Relaxed structures: Fm-3m Pt(110) on Ia-3 Y2O3(110)

8 cells of Pt(110) on 1 of Y2O3(110), with [1-12] along [1-1-1]; the film is strained by −4.9% and −4.9% in the plane and +9.7% along its normal. The learned potential PET-MAD placed the film on the substrate, for up to three pairs of terminations. DFT then relaxed up to 6 Å on each side of the interface, with the rest of the substrate held and the rest of the film rigid, and the same atoms of each slab alone.

The interface (O60Pt72Y40), relaxed in r2SCAN+rVV10:
172
Lattice="9.167 0 0 -3.0557 8.6428 0 0 0 44.8" pbc="T T F"
O 0.858 4.26 6.821
O 3.828 2.338 6.884
Y 4.315 0.217 7.01
O 6.652 5.924 7.039
O 2.449 6.985 7.082
Y 1.542 2.227 7.189
Y 4.61 6.529 7.216
O 2.268 0.02 7.428
O -0.659 1.963 7.391
Y -1.24 4.171 7.363
Y 1.724 5.346 8.53
O 5.252 0.819 8.829
O 4.039 5.229 8.807
Y -1.715 7.266 8.84
O 5.252 7.834 8.765
Y 4.409 2.998 8.92
O 2.087 3.108 9.107
O 6.603 3.384 9.062
O -0.465 5.402 9.063
Y 7.477 1.26 9.167
O -0.732 8.544 10.477
O 2.057 6.441 10.552
Y 4.379 6.633 10.597
O -0.462 2.312 10.743
Y 4.58 0.002 10.83
Y -1.515 4.332 10.815
O 6.586 6.342 10.878
Y 1.736 2.026 11.047
O 4.054 2.213 11.047
O 6.852 0.077 11.139
Y -1.329 7.422 12.437
O 6.584 3.242 12.516
O 4.05 5.587 12.524
O -0.473 5.26 12.597
Y 7.838 1.361 12.68
Y 1.726 5.683 12.68
O 0.862 0.806 12.844
O 2.061 3.468 12.762
O 0.861 7.841 12.835
Y 4.385 3.381 12.923
O 3.917 8.638 14.232
Y 7.441 4.462 14.308
O -2.329 6.713 14.313
O 3.783 1.839 14.47
Y 1.528 2.161 14.551
O -0.727 2.482 14.632
Y 4.583 6.482 14.551
O 2.329 6.251 14.789
Y 1.726 8.502 14.794
O 5.25 4.326 14.87
Y 7.838 0.94 16.179
O 0.994 0.853 16.34
O 2.194 3.515 16.258
O -0.862 5.123 16.267
Y 4.385 2.96 16.422
Y -1.726 7.282 16.422
O 0.473 7.704 16.505
O 5.638 1.08 16.586
O 5.117 7.377 16.578
Y 1.329 5.542 16.666
O 5.385 4.231 17.974
O 8.173 2.119 18.056
Y 1.329 2.301 18.05
O 2.583 6.624 18.212
Y 4.583 0 18.294
Y -1.528 4.321 18.294
O 3.529 2.018 18.375
Y 4.782 6.342 18.537
O -2.061 6.524 18.531
O 0.727 4.412 18.613
Y 4.782 3.095 19.923
O 1.002 1.26 20
O 0.481 7.572 20.015
O 5.64 0.928 20.087
Y 7.834 1.349 20.146
Y 1.73 5.689 20.167
O 5.118 7.782 20.245
O 6.965 3.52 20.309
O 3.912 5.117 20.319
Y -1.724 7.706 20.397
O 0.859 4.346 21.735
Y 4.414 0.13 21.828
O 3.804 2.372 21.801
Y 1.539 2.175 22.017
O 6.86 6.199 21.957
Y 4.577 6.447 22.06
O 2.332 6.802 22.11
O 8.461 1.933 22.225
Y -1.347 4.185 22.274
O 2.218 0.027 22.364
O 4.005 5.081 23.699
Y 1.675 5.321 23.671
O 5.278 7.825 23.666
O 5.37 0.822 23.751
Y 4.377 2.934 23.908
O 6.603 3.32 23.886
Y -1.677 7.35 23.861
O 2.054 3.102 23.951
O -0.529 5.44 23.958
Y 7.535 1.19 24.061
Pt 3.628 5.435 25.772
Pt 5.324 7.401 25.765
Pt 5.178 0.962 25.887
Pt 0.656 0.982 26.02
Pt 2.157 3.135 25.976
Pt 6.753 3.219 25.989
Pt -0.85 5.33 26.003
Pt 0.668 7.472 26.017
Pt 7.529 0.973 27.337
Pt 4.456 3.181 27.339
Pt 2.959 0.972 27.401
Pt -0.116 3.133 27.397
Pt 1.47 5.327 27.377
Pt 5.933 5.38 27.36
Pt -1.654 7.5 27.393
Pt 3.004 7.453 27.354
Pt 5.268 0.98 28.818
Pt 2.189 3.149 28.828
Pt 6.739 3.178 28.815
Pt -0.87 5.322 28.814
Pt 0.651 1 28.937
Pt 3.727 5.304 28.883
Pt 0.668 7.468 28.93
Pt 5.23 7.504 28.874
Pt 2.962 0.998 30.375
Pt 7.517 1.007 30.384
Pt -0.121 3.169 30.362
Pt 4.481 3.153 30.367
Pt 1.424 5.306 30.374
Pt 6.005 5.315 30.368
Pt -1.637 7.472 30.388
Pt 2.953 7.476 30.38
Pt 0.655 0.997 31.893
Pt 5.239 0.997 31.893
Pt 2.183 3.158 31.893
Pt 6.766 3.158 31.893
Pt -0.873 5.318 31.893
Pt 3.711 5.318 31.893
Pt 0.655 7.479 31.893
Pt 5.239 7.479 31.893
Pt 2.946 0.997 33.426
Pt 7.53 0.997 33.426
Pt -0.109 3.158 33.426
Pt 4.474 3.158 33.426
Pt 1.419 5.318 33.426
Pt 6.002 5.318 33.426
Pt -1.637 7.479 33.426
Pt 2.946 7.479 33.426
Pt 0.654 0.997 34.973
Pt 5.238 0.997 34.973
Pt 2.182 3.158 34.973
Pt 6.766 3.158 34.973
Pt -0.874 5.318 34.973
Pt 3.71 5.318 34.973
Pt 0.654 7.479 34.973
Pt 5.238 7.479 34.973
Pt 2.947 0.993 36.535
Pt 7.531 0.993 36.535
Pt -0.109 3.154 36.535
Pt 4.475 3.154 36.535
Pt 1.419 5.315 36.535
Pt 6.003 5.315 36.535
Pt -1.636 7.476 36.535
Pt 2.947 7.476 36.535
Pt 0.656 0.992 37.944
Pt 5.239 0.992 37.944
Pt 2.184 3.153 37.944
Pt 6.767 3.153 37.944
Pt -0.872 5.314 37.944
Pt 3.712 5.314 37.944
Pt 0.656 7.474 37.944
Pt 5.239 7.474 37.944

The strained slab of Fm-3m Pt(110) alone (Pt72), relaxed in r2SCAN+rVV10:
72
Lattice="9.167 0 0 -3.0557 8.6428 0 0 0 25.6" pbc="T T F"
Pt 0.664 0.997 6.794
Pt 5.248 0.997 6.794
Pt 2.191 3.158 6.794
Pt 6.776 3.158 6.794
Pt -0.864 5.318 6.794
Pt 3.719 5.319 6.794
Pt 0.664 7.479 6.794
Pt 5.247 7.479 6.794
Pt 2.956 0.997 8.195
Pt 7.539 0.997 8.196
Pt -0.1 3.158 8.197
Pt 4.484 3.158 8.195
Pt 1.428 5.319 8.196
Pt 6.011 5.319 8.195
Pt -1.628 7.479 8.195
Pt 2.956 7.479 8.196
Pt 0.664 0.997 9.755
Pt 5.247 0.997 9.755
Pt 2.192 3.158 9.755
Pt 6.775 3.158 9.755
Pt -0.864 5.319 9.755
Pt 3.72 5.319 9.755
Pt 0.664 7.48 9.755
Pt 5.247 7.479 9.755
Pt 2.956 0.998 11.274
Pt 7.539 0.998 11.274
Pt -0.1 3.159 11.274
Pt 4.484 3.159 11.274
Pt 1.428 5.319 11.274
Pt 6.011 5.319 11.274
Pt -1.628 7.48 11.274
Pt 2.956 7.48 11.274
Pt 0.664 0.999 12.796
Pt 5.248 0.999 12.796
Pt 2.192 3.16 12.796
Pt 6.776 3.16 12.796
Pt -0.863 5.32 12.796
Pt 3.72 5.32 12.796
Pt 0.664 7.481 12.796
Pt 5.248 7.481 12.796
Pt 2.956 0.999 14.329
Pt 7.539 0.999 14.329
Pt -0.1 3.159 14.329
Pt 4.484 3.159 14.329
Pt 1.428 5.32 14.329
Pt 6.012 5.32 14.329
Pt -1.628 7.481 14.329
Pt 2.956 7.481 14.329
Pt 0.664 0.999 15.876
Pt 5.247 0.999 15.876
Pt 2.192 3.159 15.876
Pt 6.775 3.159 15.876
Pt -0.864 5.32 15.876
Pt 3.719 5.32 15.876
Pt 0.664 7.481 15.876
Pt 5.247 7.481 15.876
Pt 2.957 0.995 17.438
Pt 7.54 0.995 17.438
Pt -0.099 3.156 17.438
Pt 4.484 3.156 17.438
Pt 1.429 5.317 17.438
Pt 6.012 5.317 17.438
Pt -1.627 7.477 17.438
Pt 2.957 7.477 17.438
Pt 0.665 0.994 18.847
Pt 5.249 0.994 18.847
Pt 2.193 3.155 18.847
Pt 6.777 3.155 18.847
Pt -0.863 5.315 18.847
Pt 3.721 5.315 18.847
Pt 0.665 7.476 18.847
Pt 5.249 7.476 18.847

The interface (O60Pt72Y40), relaxed in r2SCAN+rVV10:
172
Lattice="9.167 0 0 -3.0557 8.6428 0 0 0 44.8" pbc="T T F"
O 5.155 0.825 6.88
Y 1.737 5.123 6.927
O 5.423 8.007 6.893
O 3.927 5.138 6.967
Y 4.38 2.929 7.128
O -0.431 5.522 7.089
Y -1.753 7.263 7.141
O 2.05 3.072 7.213
Y 7.308 1.183 7.301
O 6.492 3.27 7.275
Y 4.395 6.605 8.505
O -0.757 8.548 8.505
O 2.039 6.404 8.636
O -0.489 2.272 8.79
Y -1.496 4.283 8.756
Y 1.501 8.625 8.823
O 6.604 6.33 8.912
Y 1.686 2.013 9.108
O 6.793 0.095 9.159
O 4.019 2.173 9.151
O 4.067 5.609 10.549
Y -1.328 7.403 10.522
O 6.594 3.25 10.569
Y 7.82 1.367 10.733
O -0.473 5.261 10.653
O 2.052 3.471 10.819
Y 1.728 5.679 10.752
O 0.85 0.788 10.908
O 0.835 7.836 10.894
Y 4.398 3.394 10.973
O 3.917 8.638 12.282
Y 7.441 4.462 12.358
O -2.329 6.713 12.364
O 3.783 1.839 12.52
Y 1.528 2.161 12.601
Y 4.583 6.482 12.601
O -0.727 2.482 12.683
O 2.329 6.251 12.839
Y 1.726 8.502 12.845
O 5.25 4.326 12.921
Y 7.838 0.94 14.229
O 2.194 3.515 14.309
O -0.862 5.123 14.317
O 0.994 0.853 14.39
Y 4.385 2.96 14.473
Y -1.726 7.282 14.473
O 5.638 1.08 14.637
O 5.117 7.377 14.628
O 0.473 7.704 14.555
Y 1.329 5.542 14.716
O 5.385 4.231 16.025
O 8.173 2.119 16.106
Y 1.329 2.301 16.101
Y 4.583 0 16.344
Y -1.528 4.321 16.344
O 2.583 6.624 16.263
O 3.529 2.018 16.425
Y 4.782 6.342 16.587
O -2.061 6.524 16.582
O 0.727 4.412 16.663
Y 4.782 3.101 17.972
O 5.638 0.939 18.133
O 0.994 1.265 18.06
O 0.473 7.563 18.051
Y 7.838 1.361 18.215
Y 1.726 5.683 18.215
O 5.117 7.789 18.298
O 6.973 3.52 18.371
O 3.917 5.128 18.379
Y -1.726 7.703 18.458
Y 4.378 0.145 19.847
O 3.787 2.402 19.846
O 0.852 4.329 19.765
O 6.852 6.17 20.015
Y 1.529 2.171 20.07
Y 4.59 6.475 20.083
O 2.331 6.812 20.167
O 8.44 1.924 20.311
Y -1.327 4.185 20.326
O 2.197 0.015 20.428
Y 1.723 5.282 21.735
O 5.189 0.802 21.82
O 5.257 7.798 21.8
O 4.038 5.179 21.856
Y 4.39 2.986 21.965
O 6.606 3.372 22.049
Y -1.708 7.295 22.002
O 2.047 3.079 22.07
O -0.475 5.383 22.129
Y 7.402 1.178 22.162
O 2.058 6.53 23.534
O 2.238 0.004 23.586
Y 4.421 6.581 23.572
O -0.507 2.193 23.653
Y -1.476 4.29 23.798
O 6.585 6.219 23.766
Y 4.545 0.006 23.86
O 6.787 0.033 23.968
Y 1.669 2.126 23.993
O 3.965 2.216 23.97
Pt 2.411 6.111 25.595
Pt 8.277 2.085 25.778
Pt 6.785 6.38 25.826
Pt -0.799 8.459 25.774
Pt 0.695 4.194 25.909
Pt 3.823 2.067 26.02
Pt 5.304 4.215 25.952
Pt 3.797 8.505 25.972
Pt -0.029 6.345 27.248
Pt 1.458 2.035 27.292
Pt 7.601 4.217 27.314
Pt 4.513 6.34 27.316
Pt 1.487 8.442 27.253
Pt 6.092 8.521 27.303
Pt 6.104 2.049 27.357
Pt 2.957 4.234 27.358
Pt -0.79 8.514 28.739
Pt 3.775 2.036 28.775
Pt 8.376 2.029 28.809
Pt 2.209 6.375 28.815
Pt 6.821 6.357 28.775
Pt 3.768 8.513 28.762
Pt 0.693 4.204 28.853
Pt 5.29 4.201 28.867
Pt 1.486 2.021 30.312
Pt 6.065 2.021 30.311
Pt 2.992 4.201 30.322
Pt 7.583 4.199 30.322
Pt -0.065 6.369 30.307
Pt 4.526 6.372 30.309
Pt 1.474 8.517 30.305
Pt 6.072 8.511 30.295
Pt 3.768 2.034 31.828
Pt 8.351 2.034 31.828
Pt 0.712 4.194 31.828
Pt 5.295 4.194 31.828
Pt 2.24 6.355 31.828
Pt 6.823 6.355 31.828
Pt -0.816 8.516 31.828
Pt 3.768 8.516 31.828
Pt 1.476 2.034 33.361
Pt 6.059 2.034 33.361
Pt 3.003 4.194 33.361
Pt 7.587 4.194 33.361
Pt -0.052 6.355 33.361
Pt 4.531 6.355 33.361
Pt 1.476 8.516 33.361
Pt 6.059 8.516 33.361
Pt 3.767 2.034 34.908
Pt 8.35 2.034 34.908
Pt 0.711 4.194 34.908
Pt 5.295 4.194 34.908
Pt 2.239 6.355 34.908
Pt 6.822 6.355 34.908
Pt -0.817 8.516 34.908
Pt 3.767 8.516 34.908
Pt 1.476 2.03 36.469
Pt 6.06 2.03 36.469
Pt 3.004 4.191 36.469
Pt 7.587 4.191 36.469
Pt -0.052 6.352 36.469
Pt 4.532 6.352 36.469
Pt 1.476 8.512 36.469
Pt 6.06 8.512 36.469
Pt 3.768 2.029 37.879
Pt 8.352 2.029 37.879
Pt 0.713 4.19 37.879
Pt 5.296 4.19 37.879
Pt 2.241 6.35 37.879
Pt 6.824 6.35 37.879
Pt -0.815 8.511 37.879
Pt 3.768 8.511 37.879
